Relaxed point defects in Pb2Se5 (P1)

Each is one defect in a periodic cell, named by the atoms that it adds and removes. Nearby atoms may have rearranged, and its site needn't be the most stable one. Unless it was free, the lattice is the bulk crystal's, which may come from another functional.

One interstitial F atom (FPb14Se35, charge -1), loosely relaxed in r2SCAN+rVV10:
50
Lattice="-6.3061 6.6942 -6.3351 -8.6242 -4.8707 -6.2718 -11.4641 -0.3724 5.9264" pbc="T T T"
Se -20.196 1.469 -9.516
Se -12.034 1.308 -9.226
Se -17.485 2.076 -9.243
F -14.382 2.129 -8.532
Se -11.758 -1.412 -7.157
Se -17.246 -1.235 -7.144
Se -14.087 -1.3 -6.648
Pb -20.934 1.377 -6.637
Pb -15.432 1.355 -6.641
Se -10.154 4.31 -6.577
Se -8.583 -1.583 -6.402
Pb -10.029 0.992 -6.42
Pb -6.401 6.672 -6.314
Se -23.775 2.51 -5.119
Se -18.316 2.565 -5.145
Se -12.902 2.42 -4.991
Se -11.316 -3.158 -4.886
Se -7.483 2.015 -4.924
Pb -20.823 3.783 -3.882
Se -7.527 5.223 -3.879
Pb -15.312 3.783 -3.701
Pb -13.933 -2.059 -3.643
Pb -19.233 -2.048 -3.619
Pb -9.842 3.486 -3.583
Se -21.15 0.6 -3.516
Pb -4.562 3.357 -3.522
Pb -8.318 -2.461 -3.355
Se -15.75 0.558 -3.416
Se -10.386 0.317 -3.308
Se -18.093 0.931 -3.344
Se -4.934 0.161 -3.151
Se -12.7 0.827 -3.152
Se -7.289 0.508 -3.045
Se -19.346 3.883 -1.35
Se -17.744 -1.904 -1.065
Se -12.398 -1.932 -1.008
Se -13.944 3.792 -1.008
Se -6.919 -2.028 -0.79
Se -14.713 -2.043 -0.471
Se -16.288 3.781 -0.545
Pb -16.141 0.547 -0.433
Se -9.24 -2.097 -0.258
Pb -10.664 0.484 -0.252
Se -10.917 3.635 -0.282
Pb -5.186 0.296 -0.114
Se -13.578 1.671 1.2
Se -8.105 1.493 1.314
Se -10.95 -0.251 2.891
Se -13.336 -0.01 2.956
Se -7.817 -0.185 3.09

One interstitial F atom (FPb14Se35, charge +1), relaxed in r2SCAN+rVV10:
50
Lattice="-6.3061 6.6942 -6.3351 -8.6242 -4.8707 -6.2718 -11.4641 -0.3724 5.9264" pbc="T T T"
Se -17.429 1.312 -9.399
Se -12.026 1.413 -9.243
F -14.56 2.099 -8.754
Se -17.207 -1.215 -7.155
Se -7.937 4.397 -7.225
Se -11.658 -1.405 -7.005
Pb -15.542 1.343 -6.697
Se -13.996 -1.276 -6.561
Pb -20.98 1.409 -6.642
Pb -10.153 1.043 -6.484
Se -10.214 4.355 -6.54
Se -8.616 -1.506 -6.377
Se -23.75 2.613 -5.144
Se -18.291 2.559 -5.073
Se -12.906 2.362 -4.984
Se -7.499 2.586 -4.769
Se -11.118 -3.667 -4.703
Pb -20.792 3.788 -3.856
Pb -15.482 3.733 -3.677
Se -6.929 4.709 -3.702
Pb -14.008 -2.073 -3.632
Pb -19.181 -2.028 -3.629
Se -21.151 0.669 -3.54
Pb -4.149 3.371 -3.46
Pb -10.548 3.532 -3.48
Pb -8.45 -2.436 -3.367
Se -15.754 0.552 -3.429
Se -11.883 6.289 -3.383
Se -10.346 0.346 -3.332
Se -18.093 0.922 -3.254
Se -5.004 0.317 -3.194
Se -12.703 0.746 -3.152
Se -7.293 0.903 -3.053
Se -13.885 3.826 -1.107
Se -12.329 -2.015 -1.024
Se -17.773 -1.905 -1.038
Se -6.929 -2.011 -0.807
Se -16.195 3.749 -0.566
Se -14.651 -2.032 -0.505
Pb -19.975 -5.202 -0.368
Pb -16.081 0.529 -0.429
Se -9.242 -2.115 -0.256
Pb -10.686 0.437 -0.311
Se -10.886 3.694 -0.345
Pb -5.234 0.3 -0.142
Se -13.465 1.612 1.103
Se -8.13 1.629 1.307
Se -10.976 -0.298 2.902
Se -13.333 0.025 2.947
Se -7.93 -0.072 3.107

One interstitial F atom (FPb14Se35, atomic moments summing to 0.7 μB), loosely relaxed in r2SCAN+rVV10:
50
Lattice="-6.3061 6.6942 -6.3351 -8.6242 -4.8707 -6.2718 -11.4641 -0.3724 5.9264" pbc="T T T"
Se -15.166 1.156 -9.55
Se -12.079 1.377 -9.37
Se -17.503 1.515 -9.371
Se -17.144 -1.212 -7.241
Se -7.95 4.439 -7.246
Se -11.779 -1.488 -7.095
Se -13.267 4.103 -7.133
Pb -20.857 1.348 -6.628
Se -10.212 4.314 -6.561
Se -14.091 -1.528 -6.529
Pb -15.442 1.12 -6.467
Pb -10.296 1.077 -6.458
Se -8.755 -1.534 -6.379
Se -23.795 2.719 -5.254
Se -7.512 2.253 -5.224
Se -18.353 2.62 -5.109
Se -12.892 2.265 -4.888
Se -11.381 -3.582 -4.848
Se -16.736 -3.029 -4.538
Pb -20.858 3.844 -3.899
Pb -13.713 -2.229 -3.551
Pb -19.334 -1.945 -3.642
Se -21.202 0.699 -3.579
Pb -9.915 3.483 -3.641
Pb -15.623 3.63 -3.615
Pb -8.422 -2.428 -3.455
Se -7.359 0.642 -3.485
Pb -4.457 3.339 -3.489
Se -15.821 0.565 -3.411
Se -12.016 6.198 -3.447
Se -10.351 0.304 -3.295
Se -5.048 0.228 -3.239
Se -18.152 0.909 -3.188
Se -12.651 0.721 -2.996
Se -13.956 3.898 -1.136
Se -17.894 -1.921 -0.941
F -7.952 0.303 -0.908
Se -12.359 -2.105 -0.803
Se -14.721 -2.052 -0.495
Se -16.25 3.83 -0.517
Pb -20.065 -5.129 -0.417
Pb -16.127 0.539 -0.388
Se -10.835 3.612 -0.411
Se -9.271 -2.439 -0.252
Pb -5.699 0.097 -0.216
Pb -10.109 0.406 -0.242
Se -13.576 1.699 1.132
Se -11 -0.293 2.857
Se -13.363 0.037 2.888
Se -7.981 0.044 3.344

One interstitial S atom (Pb14SSe35, charge -2), loosely relaxed in r2SCAN+rVV10:
50
Lattice="-6.3061 6.6942 -6.3351 -8.6242 -4.8707 -6.2718 -11.4641 -0.3724 5.9264" pbc="T T T"
Se -15.482 0.354 -9.94
Se -17.691 1.465 -9.558
Se -12.004 1.452 -9.268
S -14.459 1.853 -8.685
Se -17.24 -1.065 -7.37
Se -7.914 4.452 -7.174
Se -11.703 -1.297 -7.099
Se -14.04 -1.408 -6.629
Pb -20.953 1.4 -6.636
Se -10.222 4.336 -6.575
Se -8.655 -1.508 -6.523
Pb -10.06 1.176 -6.515
Pb -15.562 1.112 -6.171
Se -23.671 2.68 -5.183
Se -18.234 2.527 -5.024
Se -11.344 -3.531 -4.933
Se -12.884 2.245 -4.943
Se -7.48 2.183 -4.916
Pb -20.809 3.841 -3.858
Pb -19.319 -1.958 -3.75
Pb -13.848 -2.14 -3.664
Pb -15.53 3.787 -3.661
Pb -8.499 -2.152 -3.593
Pb -10.277 3.474 -3.637
Se -20.951 0.73 -3.48
Pb -4.327 3.335 -3.485
Se -18.067 0.838 -3.278
Se -11.807 6.255 -3.29
Se -12.725 0.602 -3.165
Se -10.115 0.441 -3.07
Se -15.598 0.624 -3.105
Se -7.45 0.586 -3.127
Se -4.631 0.32 -2.984
Se -17.789 -1.885 -1.107
Se -13.935 3.913 -1.112
Se -12.371 -2 -1.036
Se -7.019 -2.121 -0.927
Se -16.236 3.784 -0.527
Pb -19.997 -5.14 -0.394
Se -14.678 -2.067 -0.444
Se -10.877 3.636 -0.394
Se -9.305 -2.238 -0.29
Pb -5.433 0.267 -0.151
Pb -10.682 0.377 -0.184
Pb -16.255 0.499 -0.242
Se -13.441 1.66 1.156
Se -8.097 1.598 1.255
Se -13.502 0.006 2.935
Se -10.75 -0.207 3.011
Se -8.051 -0.047 3.041

One interstitial S atom (Pb14SSe35), loosely relaxed in r2SCAN+rVV10:
50
Lattice="-6.3061 6.6942 -6.3351 -8.6242 -4.8707 -6.2718 -11.4641 -0.3724 5.9264" pbc="T T T"
Se -15.576 0.451 -9.973
Se -17.635 1.578 -9.456
Se -12.05 1.409 -9.299
S -14.436 1.857 -8.683
Se -17.229 -1.146 -7.315
Se -13.283 4.515 -7.198
Se -11.726 -1.29 -7.088
Se -7.876 4.358 -7.125
Se -14.049 -1.394 -6.569
Pb -10.005 1.15 -6.559
Pb -20.983 1.419 -6.595
Se -8.639 -1.498 -6.49
Se -10.185 4.35 -6.537
Pb -15.594 1.115 -6.19
Se -23.688 2.64 -5.209
Se -18.242 2.545 -5.052
Se -12.889 2.311 -4.99
Se -11.338 -3.444 -4.855
Se -7.492 2.204 -4.901
Pb -19.28 -1.939 -3.751
Pb -20.768 3.821 -3.815
Pb -15.409 3.734 -3.653
Pb -13.844 -2.146 -3.618
Se -20.977 0.707 -3.557
Pb -10.241 3.457 -3.62
Pb -8.467 -2.156 -3.543
Pb -4.34 3.301 -3.449
Se -11.921 6.196 -3.377
Se -10.309 0.397 -3.283
Se -18.085 0.867 -3.288
Se -15.672 0.617 -3.154
Se -12.68 0.671 -3.194
Se -4.906 0.206 -3.105
Se -7.26 0.648 -3.066
Se -17.783 -1.885 -1.095
Se -12.361 -1.998 -0.993
Se -13.933 3.86 -1.049
Se -16.253 3.786 -0.532
Pb -19.971 -5.154 -0.428
Se -14.664 -2.041 -0.395
Se -10.892 3.655 -0.41
Se -9.283 -2.195 -0.295
Pb -10.631 0.409 -0.27
Pb -16.231 0.509 -0.276
Pb -5.4 0.243 -0.132
Se -13.499 1.679 1.189
Se -8.113 1.617 1.267
Se -10.93 -0.316 2.847
Se -13.291 0.045 2.988
Se -7.962 0.011 3.106

One interstitial Na atom (NaPb14Se35, charge +1), loosely relaxed in r2SCAN+rVV10:
50
Lattice="-6.3061 6.6942 -6.3351 -8.6242 -4.8707 -6.2718 -11.4641 -0.3724 5.9264" pbc="T T T"
Se -14.973 1.248 -9.705
Se -17.302 1.417 -9.215
Se -11.976 1.097 -9.092
Na -11.96 3.981 -9.091
Se -17.024 -1.436 -7.008
Se -7.802 4.128 -6.952
Se -11.628 -1.704 -6.872
Se -13.313 4.49 -6.771
Pb -21.215 1.446 -6.714
Pb -15.515 1.267 -6.557
Se -8.624 -1.454 -6.488
Se -13.94 -1.319 -6.496
Pb -10.319 1.19 -6.492
Se -10.14 4.287 -6.531
Se -18.212 2.438 -5.114
Se -11.36 -3.401 -4.976
Se -12.91 2.474 -4.862
Se -7.468 2.206 -4.783
Pb -19.517 -1.873 -3.809
Pb -20.305 3.835 -3.775
Se -21.127 0.746 -3.73
Pb -15.414 3.717 -3.639
Pb -9.98 3.654 -3.589
Se -11.79 6.281 -3.574
Pb -13.975 -2.172 -3.521
Pb -9.078 -2.211 -3.536
Se -15.666 0.476 -3.492
Pb -4.796 3.389 -3.459
Se -4.909 0.048 -3.359
Se -10.342 0.422 -3.44
Se -17.998 0.769 -3.228
Se -12.669 0.687 -3.056
Se -7.23 0.494 -2.993
Se -17.764 -2.152 -0.967
Se -12.297 -2.195 -0.927
Se -13.914 3.618 -0.917
Se -14.604 -2.103 -0.381
Se -10.745 3.663 -0.422
Se -16.232 3.765 -0.427
Se -9.355 -2.241 -0.304
Pb -10.891 0.445 -0.262
Pb -16.116 0.522 -0.327
Pb -5.684 0.418 -0.154
Se -17.525 -3.983 0.578
Se -13.575 1.722 1.092
Se -8.161 1.611 1.163
Se -10.937 -0.246 2.725
Se -13.286 0.034 3.002
Se -7.827 -0.228 3.112
Pb -11.565 -0.281 5.822

One interstitial Na atom (NaPb14Se35, charge -1), relaxed in r2SCAN+rVV10:
50
Lattice="-6.3061 6.6942 -6.3351 -8.6242 -4.8707 -6.2718 -11.4641 -0.3724 5.9264" pbc="T T T"
Se -17.415 1.538 -9.495
Se -14.96 1.252 -9.415
Na -12.571 1.94 -7.636
Se -17.248 -1.204 -7.299
Se -11.864 -1.073 -7.202
Se -7.975 4.341 -7.195
Pb -21.053 1.38 -6.779
Se -8.725 -1.577 -6.606
Se -14.145 -1.365 -6.569
Se -10.28 4.271 -6.58
Pb -15.809 1.172 -6.491
Pb -9.904 0.984 -6.033
Se -18.354 2.477 -5.163
Se -11.302 -3.488 -4.9
Se -7.418 2.162 -4.813
Se -12.908 2.359 -4.79
Se -23.29 0.665 -4.264
Pb -20.816 3.83 -3.91
Pb -19.389 -1.995 -3.815
Pb -15.506 3.699 -3.769
Pb -14 -2.145 -3.652
Pb -8.523 -2.264 -3.64
Pb -10.262 3.688 -3.612
Se -18.177 0.791 -3.422
Pb -4.841 3.28 -3.422
Se -15.771 0.551 -3.276
Se -11.739 6.294 -3.269
Se -21.178 0.787 -3.172
Se -7.479 0.51 -3.054
Se -12.76 0.614 -3.126
Se -4.667 0.254 -2.965
Se -10.189 0.42 -3.041
Se -17.862 -1.81 -1.153
Se -14.038 3.825 -1.208
Se -12.409 -1.98 -1.097
Se -7.069 -2.017 -0.979
Se -14.705 -2.065 -0.496
Se -10.942 3.599 -0.478
Se -16.316 3.724 -0.539
Se -9.363 -2.268 -0.394
Pb -16.168 0.562 -0.329
Pb -10.822 0.343 -0.139
Pb -5.318 0.256 -0.062
Se -17.386 -3.927 0.781
Se -8.138 1.545 1.242
Se -13.546 1.669 1.177
Se -13.63 0.026 2.927
Se -10.717 -0.228 3.042
Se -8.145 -0.134 2.991
Pb -11.467 -0.349 5.843

One interstitial Ni atom (NiPb14Se35, charge +2), relaxed in r2SCAN+rVV10:
50
Lattice="-6.3061 6.6942 -6.3351 -8.6242 -4.8707 -6.2718 -11.4641 -0.3724 5.9264" pbc="T T T"
Se -14.998 1.296 -9.544
Se -17.381 1.517 -9.429
Se -11.839 1.914 -9.055
Se -17.209 -1.235 -7.223
Se -11.734 -1.382 -7.146
Se -7.975 4.291 -7.073
Se -10.364 4.296 -6.838
Se -14.047 -1.42 -6.599
Pb -20.945 1.305 -6.616
Se -8.737 -1.539 -6.47
Pb -15.417 1.232 -6.524
Pb -10.23 0.997 -6.387
Se -18.171 2.296 -5.274
Se -12.924 2.414 -4.983
Se -11.339 -3.544 -4.913
Se -7.387 2.228 -4.679
Pb -20.304 3.82 -3.974
Pb -19.173 -2.095 -3.703
Pb -15.366 3.646 -3.728
Pb -13.936 -2.208 -3.616
Se -21.175 0.632 -3.595
Pb -8.808 -2.225 -3.517
Pb -9.877 3.507 -3.526
Pb -4.86 3.504 -3.539
Se -15.733 0.418 -3.368
Se -11.892 6.202 -3.422
Se -10.368 0.437 -3.309
Se -18.081 0.827 -3.336
Se -5.041 -0.168 -3.192
Se -12.734 0.775 -3.197
Se -7.306 0.591 -2.889
Ni -5.164 -2.466 -2.701
Se -12.378 -2.075 -1.071
Se -14.001 3.777 -1.053
Se -7.086 -2.05 -0.93
Se -17.853 -1.944 -0.865
Se -14.684 -2.109 -0.473
Se -16.309 3.833 -0.474
Pb -16.046 0.538 -0.382
Se -9.419 -2.266 -0.341
Se -10.889 3.581 -0.343
Pb -10.882 0.347 -0.227
Pb -0.138 0.073 -0.115
Pb -5.381 0.273 -0.118
Se -17.412 -3.671 1.134
Se -13.631 1.638 1.14
Se -8.166 1.465 1.307
Se -11.061 -0.35 2.83
Se -13.416 0.051 2.958
Se -7.937 -0.17 3.1

One interstitial Ni atom (NiPb14Se35, charge +4, atomic moments summing to 1.5 μB), relaxed in r2SCAN+rVV10:
50
Lattice="-6.3061 6.6942 -6.3351 -8.6242 -4.8707 -6.2718 -11.4641 -0.3724 5.9264" pbc="T T T"
Se -15.107 1.186 -9.519
Se -17.422 1.606 -9.441
Se -12.087 1.457 -9.251
Se -17.228 -1.236 -7.26
Se -11.706 -1.35 -7.135
Se -13.291 4.213 -7.102
Se -7.851 4.142 -6.82
Pb -21.046 1.37 -6.614
Se -10.22 4.351 -6.637
Se -8.587 -1.552 -6.49
Se -14.002 -1.378 -6.546
Pb -15.517 1.169 -6.479
Pb -10.084 1.008 -6.373
Se -7.576 2.564 -5.071
Se -23.718 2.691 -5.132
Se -12.96 2.398 -4.967
Se -18.372 2.534 -5.044
Se -11.246 -3.369 -4.828
Pb -20.87 3.886 -3.93
Pb -19.546 -1.994 -3.684
Pb -13.798 -2.139 -3.573
Pb -15.46 3.5 -3.591
Pb -10.249 3.638 -3.646
Pb -8.472 -2.248 -3.488
Se -21.244 0.659 -3.529
Se -15.857 0.447 -3.417
Pb -4.746 3.335 -3.408
Se -11.904 6.345 -3.37
Se -10.32 0.521 -3.323
Se -18.188 0.872 -3.284
Se -5.114 0.235 -3.154
Se -12.678 0.69 -3.151
Se -7.397 0.412 -2.519
Se -17.753 -1.973 -1.168
Se -13.909 3.739 -1.053
Se -12.426 -2.153 -0.936
Se -10.922 3.667 -0.455
Se -9.344 -2.178 -0.392
Se -14.749 -2.081 -0.42
Pb -16.317 0.498 -0.386
Se -16.187 3.774 -0.407
Pb -19.86 -5.153 -0.345
Pb -11.124 0.475 -0.316
Ni -7.585 -0.285 -0.235
Pb -4.863 0.413 -0.19
Se -8.185 1.742 0.77
Se -13.588 1.598 1.242
Se -7.777 -0.444 2.129
Se -10.927 -0.27 2.848
Se -13.283 -0.043 3.037

One interstitial Ni atom (NiPb14Se35, atomic moments summing to 1.7 μB), loosely relaxed in r2SCAN+rVV10:
50
Lattice="-6.3061 6.6942 -6.3351 -8.6242 -4.8707 -6.2718 -11.4641 -0.3724 5.9264" pbc="T T T"
Se -15.067 1.211 -9.518
Se -17.457 1.486 -9.463
Se -12.034 1.486 -9.189
Se -17.189 -1.164 -7.274
Se -11.769 -1.363 -7.159
Se -7.814 4.354 -7.036
Se -14.087 -1.402 -6.625
Pb -20.928 1.299 -6.593
Se -8.742 -1.543 -6.504
Pb -15.51 1.222 -6.538
Se -10.143 4.337 -6.543
Pb -10.204 1.075 -6.417
Se -18.237 2.371 -5.107
Se -11.388 -3.579 -4.95
Se -12.885 2.282 -4.962
Se -7.46 2.221 -4.785
Pb -20.583 3.751 -3.823
Pb -19.223 -2.051 -3.729
Pb -14.021 -2.13 -3.662
Pb -15.362 3.673 -3.742
Pb -9.122 -2.3 -3.621
Pb -10.108 3.586 -3.64
Pb -4.806 3.392 -3.494
Se -21.144 0.618 -3.413
Ni -6.437 -1.393 -3.342
Se -18.15 0.789 -3.276
Se -10.153 0.437 -3.156
Se -15.642 0.528 -3.217
Se -12.89 0.635 -3.217
Se -11.851 6.213 -3.234
Se -4.679 0.241 -2.974
Se -7.636 0.65 -2.949
Se -12.421 -2.015 -1.089
Se -13.945 3.779 -1.119
Se -6.874 -2.147 -1.042
Se -17.861 -1.865 -0.981
Pb -19.988 -5.17 -0.482
Se -9.199 -2.219 -0.463
Se -16.244 3.771 -0.5
Se -14.693 -2.141 -0.394
Se -10.853 3.597 -0.383
Pb -16.124 0.507 -0.29
Pb -10.873 0.36 -0.206
Pb -5.394 0.249 -0.13
Se -13.514 1.561 1.127
Se -8.115 1.51 1.261
Se -17.35 -3.793 1.408
Se -10.87 -0.357 2.899
Se -13.383 -0.08 2.896
Se -7.95 -0.157 3.022

One interstitial Ni atom (NiPb14Se35, charge -2), relaxed in r2SCAN+rVV10:
50
Lattice="-6.3061 6.6942 -6.3351 -8.6242 -4.8707 -6.2718 -11.4641 -0.3724 5.9264" pbc="T T T"
Se -17.653 1.463 -9.53
Se -14.741 1.314 -9.372
Se -20.291 1.428 -9.435
Se -12.231 1.485 -9.272
Se -11.777 -1.293 -7.302
Se -17.209 -1.116 -7.344
Se -13.288 4.493 -7.306
Se -7.797 4.314 -7.031
Se -14.069 -1.411 -6.652
Pb -20.913 1.286 -6.568
Se -10.15 4.308 -6.619
Se -8.707 -1.582 -6.463
Pb -10.163 1.043 -6.494
Pb -15.55 1.236 -6.53
Se -18.237 2.392 -5.165
Se -11.379 -3.648 -5.016
Se -12.898 2.311 -4.994
Se -7.477 2.143 -4.7
Pb -20.632 3.723 -3.835
Pb -14.045 -2.12 -3.676
Pb -19.275 -2.032 -3.731
Pb -10.135 3.585 -3.701
Pb -15.359 3.692 -3.745
Pb -9.051 -2.304 -3.527
Pb -4.911 3.313 -3.531
Se -20.925 0.689 -3.353
Se -15.661 0.53 -3.268
Se -18.169 0.784 -3.344
Se -4.686 0.188 -3.16
Se -12.789 0.65 -3.249
Ni -6.462 -1.317 -3.092
Se -10.283 0.438 -3.115
Se -7.594 0.638 -2.77
Se -12.418 -2.033 -1.099
Se -17.863 -1.854 -1.11
Se -13.948 3.781 -1.106
Se -14.709 -2.166 -0.462
Se -16.257 3.745 -0.509
Se -9.31 -2.247 -0.376
Pb -16.147 0.478 -0.353
Se -10.857 3.577 -0.414
Pb -20.076 -5.2 -0.348
Pb -5.374 0.254 -0.281
Pb -10.879 0.36 -0.211
Se -13.491 1.551 1.049
Se -8.082 1.465 1.352
Se -17.251 -3.574 1.635
Se -13.305 -0.138 2.779
Se -10.864 -0.264 3.027
Se -7.967 -0.208 3.092

One interstitial Ni atom (NiPb14Se35, charge -4), loosely relaxed in r2SCAN+rVV10:
50
Lattice="-6.3061 6.6942 -6.3351 -8.6242 -4.8707 -6.2718 -11.4641 -0.3724 5.9264" pbc="T T T"
Se -20.345 1.423 -9.478
Se -12.251 1.448 -9.523
Se -17.552 1.454 -9.517
Se -14.911 1.31 -9.398
Ni -11.097 2.904 -8.133
Se -12.922 4.187 -7.513
Se -17.213 -1.118 -7.251
Se -11.822 -1.323 -7.224
Pb -21.055 1.395 -6.671
Se -8.777 -1.61 -6.612
Se -14.128 -1.429 -6.605
Se -10.051 4.263 -6.584
Pb -15.501 1.257 -6.533
Pb -10.259 0.908 -6.189
Se -18.382 2.509 -5.063
Se -11.378 -3.603 -4.959
Se -12.949 2.288 -4.996
Se -7.473 2.16 -4.714
Pb -15.592 3.757 -3.875
Pb -19.179 -1.992 -3.667
Pb -13.812 -2.17 -3.555
Pb -8.497 -2.345 -3.469
Pb -4.757 3.285 -3.535
Pb -10.031 3.478 -3.524
Se -15.687 0.654 -3.308
Se -18.28 0.914 -3.188
Se -21.011 0.971 -3.162
Se -12.837 0.702 -3.135
Se -4.68 0.337 -2.996
Se -10.226 0.461 -3.016
Se -7.472 0.475 -2.978
Se -19.254 3.974 -1.363
Se -14.005 3.873 -1.22
Se -17.812 -1.871 -1.017
Se -12.138 -2.115 -0.84
Se -14.882 -2.085 -0.701
Se -9.604 -2.268 -0.56
Se -16.308 3.781 -0.598
Pb -20.119 -5.112 -0.459
Pb -16.121 0.539 -0.457
Se -10.902 3.659 -0.382
Pb -5.433 0.087 -0.214
Pb -10.82 0.394 -0.158
Se -17.506 -3.964 0.929
Se -13.529 1.74 1.144
Se -8.064 1.567 1.347
Pb -14.495 -2.677 2.226
Se -13.51 0.076 2.898
Se -10.763 -0.193 2.993
Se -8.009 -0.183 3.02

One interstitial Ni atom (NiPb14Se35, charge -3, atomic moments summing to 0.9 μB), relaxed in r2SCAN+rVV10:
50
Lattice="-6.3061 6.6942 -6.3351 -8.6242 -4.8707 -6.2718 -11.4641 -0.3724 5.9264" pbc="T T T"
Se -17.637 1.47 -9.503
Se -14.79 1.282 -9.389
Se -20.315 1.427 -9.439
Se -12.214 1.401 -9.287
Se -11.778 -1.321 -7.252
Se -17.195 -1.144 -7.314
Se -13.21 4.491 -7.317
Se -7.799 4.335 -7.062
Se -14.081 -1.411 -6.634
Pb -15.559 1.248 -6.554
Pb -20.921 1.313 -6.574
Se -10.143 4.309 -6.594
Se -8.709 -1.55 -6.46
Pb -10.21 1.069 -6.49
Se -18.242 2.407 -5.155
Se -11.41 -3.632 -4.985
Se -12.903 2.296 -4.964
Se -7.479 2.153 -4.758
Pb -20.708 3.747 -3.831
Pb -15.384 3.697 -3.754
Pb -14.027 -2.133 -3.677
Pb -19.306 -2.031 -3.733
Pb -10.118 3.591 -3.672
Pb -8.999 -2.304 -3.536
Pb -4.879 3.361 -3.533
Se -20.948 0.706 -3.337
Se -18.17 0.787 -3.342
Ni -6.433 -1.423 -3.186
Se -15.652 0.541 -3.247
Se -12.821 0.628 -3.218
Se -4.655 0.204 -3.099
Se -10.233 0.448 -3.1
Se -7.596 0.601 -2.877
Se -12.403 -2.031 -1.085
Se -17.859 -1.819 -1.099
Se -13.944 3.796 -1.114
Se -16.255 3.767 -0.513
Pb -20.071 -5.165 -0.384
Se -9.255 -2.247 -0.388
Se -14.7 -2.148 -0.448
Se -10.855 3.58 -0.406
Pb -5.378 0.259 -0.265
Pb -16.141 0.503 -0.334
Pb -10.865 0.352 -0.197
Se -13.481 1.577 1.114
Se -8.085 1.465 1.331
Se -17.302 -3.742 1.465
Se -13.369 -0.089 2.874
Se -10.84 -0.267 3.016
Se -7.981 -0.209 3.077

One interstitial Ni atom (NiPb14Se35, charge -1, atomic moments summing to 0.9 μB), relaxed in r2SCAN+rVV10:
50
Lattice="-6.3061 6.6942 -6.3351 -8.6242 -4.8707 -6.2718 -11.4641 -0.3724 5.9264" pbc="T T T"
Se -15.078 1.215 -9.514
Se -17.502 1.479 -9.511
Se -12.029 1.457 -9.207
Se -17.202 -1.158 -7.289
Se -11.765 -1.362 -7.17
Se -7.82 4.352 -7.06
Se -14.085 -1.419 -6.64
Pb -15.521 1.219 -6.556
Pb -20.927 1.312 -6.605
Se -10.151 4.298 -6.56
Se -8.714 -1.541 -6.491
Pb -10.202 1.055 -6.386
Se -18.24 2.366 -5.112
Se -11.394 -3.591 -4.995
Se -12.871 2.278 -4.978
Se -7.435 2.214 -4.763
Pb -15.378 3.675 -3.767
Pb -20.624 3.763 -3.827
Pb -13.991 -2.166 -3.679
Pb -19.251 -2.055 -3.736
Pb -8.995 -2.31 -3.59
Pb -10.139 3.592 -3.636
Pb -4.817 3.441 -3.519
Se -21.119 0.656 -3.358
Ni -6.417 -1.401 -3.259
Se -18.109 0.763 -3.304
Se -15.61 0.525 -3.216
Se -12.844 0.617 -3.233
Se -11.813 6.234 -3.202
Se -10.125 0.433 -3.11
Se -4.643 0.245 -2.992
Se -7.587 0.651 -2.91
Se -12.43 -2.023 -1.081
Se -13.958 3.814 -1.137
Se -6.914 -2.155 -1.015
Se -17.845 -1.858 -1.035
Pb -20.039 -5.15 -0.491
Se -16.258 3.781 -0.516
Se -9.257 -2.254 -0.433
Se -14.714 -2.139 -0.411
Se -10.862 3.591 -0.388
Pb -16.14 0.515 -0.301
Pb -10.876 0.338 -0.179
Pb -5.362 0.221 -0.114
Se -13.501 1.604 1.112
Se -8.108 1.51 1.261
Se -17.38 -3.782 1.443
Se -10.788 -0.34 2.939
Se -13.507 -0.015 2.898
Se -8.04 -0.173 3.004

One interstitial Ni atom (NiPb14Se35, charge +1, atomic moments summing to 0.9 μB), loosely relaxed in r2SCAN+rVV10:
50
Lattice="-6.3061 6.6942 -6.3351 -8.6242 -4.8707 -6.2718 -11.4641 -0.3724 5.9264" pbc="T T T"
Se -15.055 1.196 -9.624
Se -17.384 1.579 -9.389
Se -12.043 1.427 -9.328
Se -11.784 -1.36 -7.187
Se -12.869 4.088 -7.124
Se -7.656 4.148 -6.788
Se -10.365 4.307 -6.8
Se -14.089 -1.424 -6.568
Se -8.674 -1.52 -6.504
Pb -15.493 1.227 -6.508
Pb -20.942 1.392 -6.542
Pb -10.241 1.08 -6.417
Se -12.983 2.431 -5.154
Se -23.716 2.732 -5.172
Se -7.592 2.491 -5.097
Se -18.324 2.612 -4.946
Se -11.275 -3.403 -4.783
Pb -15.647 3.77 -3.88
Pb -20.898 3.965 -3.802
Pb -19.652 -1.991 -3.688
Se -21.167 0.658 -3.617
Pb -10.01 3.512 -3.608
Pb -8.446 -2.298 -3.472
Se -15.794 0.493 -3.51
Se -10.322 0.454 -3.459
Pb -13.804 -2.094 -3.422
Pb -4.762 3.346 -3.423
Se -11.831 6.219 -3.364
Se -12.675 0.662 -3.171
Se -18.123 0.886 -3.199
Se -4.971 0.324 -3.131
Se -7.285 0.303 -2.509
Se -17.824 -1.944 -1.157
Se -8.509 3.621 -1.032
Se -16.236 3.847 -0.872
Se -12.488 -2.102 -0.767
Se -13.805 3.6 -0.815
Se -9.468 -2.058 -0.499
Pb -19.994 -5.122 -0.386
Se -14.868 -2.07 -0.433
Pb -16.413 0.539 -0.448
Pb -11.188 0.463 -0.354
Ni -7.619 -0.602 -0.315
Se -10.771 3.722 -0.345
Pb -4.942 0.375 -0.022
Se -8.169 1.278 0.998
Se -13.716 1.979 0.991
Se -11.021 -0.204 2.571
Se -7.875 -0.155 2.952
Se -13.266 -0.217 3.337
